Relaxed structures: Im-3m Li(110) on P63/mmc Ti2InN(10-11)

5 cells of Li(110) on 1 of Ti2InN(10-11), with [1-11] along [1-210]; the film is strained by +3.1% and −0.7% in the plane and −1.6% along its normal. The learned potential PET-MAD placed the film on the substrate, for up to three pairs of terminations. DFT then relaxed up to 6 Å on each side of the interface, with the rest of the substrate held and the rest of the film rigid, and the same atoms of each slab alone.

The interface (10 In, 25 Li, 10 N and 20 Ti atoms), relaxed in r2SCAN+rVV10:
65
Lattice="3.0649 0 0 -1.5325 14.2486 0 0 0 38.4" pbc="T T F"
In 0.006 7.992 7.556
Ti 1.539 10.481 8.361
Ti 0 3.544 8.698
N 0.002 11.718 8.803
Ti 1.533 5.817 9.064
In 1.532 1.177 9.548
Ti 1.535 12.916 9.531
N 0 4.933 10.158
In 1.539 8.436 10.308
Ti 0.003 10.974 10.836
Ti 1.533 3.975 11.188
N 1.534 12.262 11.47
Ti -0.001 6.293 11.685
Ti 0.001 13.517 12.102
In 0.001 1.759 12.357
N 1.531 5.386 12.755
In 0.002 8.979 12.936
Ti 1.532 11.497 13.385
Ti 0 4.456 13.82
N 0 12.765 14.045
Ti 1.532 6.826 14.271
Ti 1.532 14.033 14.705
In 1.534 2.279 15.077
N 0 5.89 15.334
In 1.535 9.516 15.673
Ti 0.003 12.011 15.987
Ti 1.533 4.945 16.391
N 1.536 13.276 16.636
Ti 0 7.311 16.856
Ti 1.536 0.293 17.263
In 0 2.789 17.748
N 1.532 6.345 17.923
In 0.006 10.096 18.471
Ti 1.539 12.623 18.588
Ti -0.002 5.435 18.987
N 0.009 13.841 19.274
Ti 1.53 7.735 19.416
Ti 0.01 0.802 19.834
N -0.007 6.888 20.364
In 1.562 3.319 20.551
Li 1.561 10.49 20.934
Li 0.005 12.988 21.092
Li 1.502 5.954 21.398
Li 0.005 8.161 21.816
Li 1.624 1.351 22.482
Li 0.214 3.625 23.31
Li 0.092 11.156 23.489
Li 1.571 13.614 23.595
Li -0.475 6.14 24.04
Li 1.513 8.769 24.034
Li 2.613 1.439 26.204
Li 1.693 4.289 26.204
Li 0.774 7.139 26.204
Li -0.146 9.988 26.204
Li -1.065 12.838 26.204
Li 1.544 0.016 28.591
Li 0.625 2.866 28.591
Li -0.295 5.716 28.591
Li 1.851 8.566 28.591
Li 0.931 11.415 28.591
Li 2.605 1.454 30.926
Li 1.686 4.304 30.926
Li 0.766 7.154 30.926
Li -0.153 10.003 30.926
Li -1.073 12.853 30.926

The slab of P63/mmc Ti2InN(10-11) alone (10 In, 10 N and 20 Ti atoms), relaxed in r2SCAN+rVV10:
40
Lattice="3.0649 0 0 -1.5325 14.2486 0 0 0 26.88" pbc="T T F"
In 0.006 7.992 6.978
Ti 1.539 10.481 7.783
Ti 0 3.544 8.121
N 0.002 11.718 8.226
Ti 1.533 5.817 8.487
In 1.532 1.177 8.971
Ti 1.535 12.916 8.953
N 0 4.933 9.581
In 1.539 8.436 9.731
Ti 0.003 10.974 10.258
Ti 1.533 3.975 10.611
N 1.534 12.262 10.893
Ti -0.001 6.293 11.107
Ti 0.001 13.517 11.525
In 0.001 1.759 11.78
N 1.531 5.386 12.178
In 0.002 8.979 12.359
Ti 1.532 11.497 12.808
Ti 0 4.456 13.242
N 0 12.765 13.468
Ti 1.532 6.826 13.693
Ti 1.532 14.033 14.128
In 1.533 2.282 14.482
N 0 5.885 14.762
In 1.534 9.495 15.088
Ti 0.001 11.985 15.395
Ti 1.533 4.952 15.826
N 1.533 13.257 16.034
Ti 0 7.29 16.288
Ti 1.533 0.304 16.678
In 0 2.808 17.116
N 1.534 6.333 17.393
In -0.001 10.061 17.821
Ti 1.532 12.557 17.956
Ti 0.001 5.449 18.521
N 0 13.728 18.689
Ti 1.534 7.745 18.893
Ti 0 0.73 19.126
N 0.001 6.956 19.687
In 1.533 3.177 19.832

The strained slab of Im-3m Li(110) alone (25 Li atoms), relaxed in r2SCAN+rVV10:
25
Lattice="3.0649 0 0 -1.5325 14.2486 0 0 0 23.04" pbc="T T F"
Li 2.59 1.471 6.801
Li 1.671 4.32 6.801
Li 0.751 7.17 6.801
Li -0.169 10.02 6.801
Li -1.088 12.87 6.801
Li 1.528 0.033 9.134
Li 0.609 2.883 9.134
Li -0.311 5.733 9.134
Li 1.834 8.583 9.134
Li 0.915 11.432 9.134
Li 2.598 1.454 11.517
Li 1.679 4.304 11.517
Li 0.759 7.153 11.517
Li -0.16 10.003 11.517
Li -1.08 12.853 11.517
Li 1.53 0.031 13.904
Li 0.61 2.881 13.904
Li -0.309 5.731 13.904
Li 1.837 8.58 13.904
Li 0.917 11.43 13.904
Li 2.591 1.469 16.239
Li 1.671 4.319 16.239
Li 0.752 7.169 16.239
Li -0.168 10.018 16.239
Li -1.087 12.868 16.239

The interface (10 In, 25 Li, 10 N and 20 Ti atoms), relaxed in r2SCAN+rVV10:
65
Lattice="3.0649 0 0 -1.5325 14.2486 0 0 0 38.4" pbc="T T F"
In 1.54 8.554 7.588
N 0.001 4.845 7.819
Ti 0.008 11.012 8.38
Ti 1.534 4.052 8.576
N 1.535 12.246 8.825
Ti 0.001 6.332 9.031
In 0.004 1.684 9.617
Ti 0.003 13.43 9.554
N 1.531 5.407 10.131
In 0.005 8.949 10.325
Ti 1.535 11.476 10.848
Ti 0 4.479 11.238
N 0.002 12.766 11.484
Ti 1.531 6.806 11.678
Ti 1.533 14.02 12.12
In 1.533 2.258 12.375
N -0.001 5.89 12.75
In 1.532 9.492 12.962
Ti 0 11.992 13.388
Ti 1.532 4.95 13.823
N 1.532 13.26 14.048
Ti 0 7.321 14.274
Ti 1.535 0.286 14.68
In 0.006 2.779 15.087
N 1.53 6.389 15.331
In 0.002 10.01 15.688
Ti 1.539 12.514 15.98
Ti -0.006 5.436 16.395
N 0.007 13.782 16.621
Ti 1.527 7.799 16.88
Ti 0.007 0.791 17.264
In 1.528 3.299 17.773
N -0.009 6.825 17.899
In 1.535 10.59 18.483
Ti 0.016 13.106 18.565
Ti 1.515 5.926 18.965
N 0.021 0.057 19.271
Ti 0.002 8.251 19.335
Ti 1.558 1.267 19.835
In 0.111 3.79 20.592
Li -0.033 10.877 20.957
Li 1.55 13.408 21.077
Li -0.457 6.268 21.546
Li 1.402 8.565 21.85
Li 0.065 1.718 22.473
Li 1.698 3.897 23.399
Li 1.568 11.484 23.576
Li 0.063 13.972 23.591
Li 0.735 6.353 24.039
Li -0.213 8.979 24.066
Li 0.747 1.678 26.216
Li -0.172 4.528 26.216
Li 1.973 7.378 26.216
Li 1.054 10.227 26.216
Li 0.134 13.077 26.216
Li 2.744 0.255 28.604
Li 1.824 3.105 28.604
Li 0.905 5.955 28.604
Li -0.015 8.805 28.604
Li -0.934 11.654 28.604
Li 0.74 1.693 30.938
Li -0.18 4.543 30.938
Li 1.966 7.393 30.938
Li 1.046 10.242 30.938
Li 0.127 13.092 30.938

The slab of P63/mmc Ti2InN(10-11) alone (10 In, 10 N and 20 Ti atoms), relaxed in r2SCAN+rVV10:
40
Lattice="3.0649 0 0 -1.5325 14.2486 0 0 0 26.88" pbc="T T F"
In 1.54 8.554 6.975
N 0.001 4.845 7.207
Ti 0.008 11.012 7.768
Ti 1.534 4.052 7.964
N 1.535 12.246 8.213
Ti 0.001 6.332 8.419
Ti 0.003 13.43 8.941
In 0.004 1.684 9.005
N 1.531 5.407 9.519
In 0.005 8.949 9.712
Ti 1.535 11.476 10.235
Ti 0 4.479 10.625
N 0.002 12.766 10.871
Ti 1.531 6.806 11.065
Ti 1.533 14.02 11.508
In 1.533 2.258 11.762
N -0.001 5.89 12.138
In 1.532 9.492 12.349
Ti 0 11.992 12.776
Ti 1.532 4.95 13.21
N 1.532 13.26 13.436
Ti 0 7.321 13.661
Ti 1.531 0.281 14.078
In 0.001 2.774 14.454
N 1.532 6.392 14.72
In 0.001 10 15.079
Ti 1.534 12.495 15.368
Ti -0.001 5.441 15.778
N 0 13.761 16.005
Ti 1.532 7.789 16.275
Ti -0.002 0.795 16.648
In 1.531 3.307 17.089
N 0.001 6.833 17.301
In 1.531 10.532 17.829
Ti -0.001 13.072 17.942
Ti 1.534 5.931 18.377
N 0 0 18.673
Ti -0.001 8.209 18.775
Ti 1.533 1.253 19.108
In 0.002 3.728 19.822
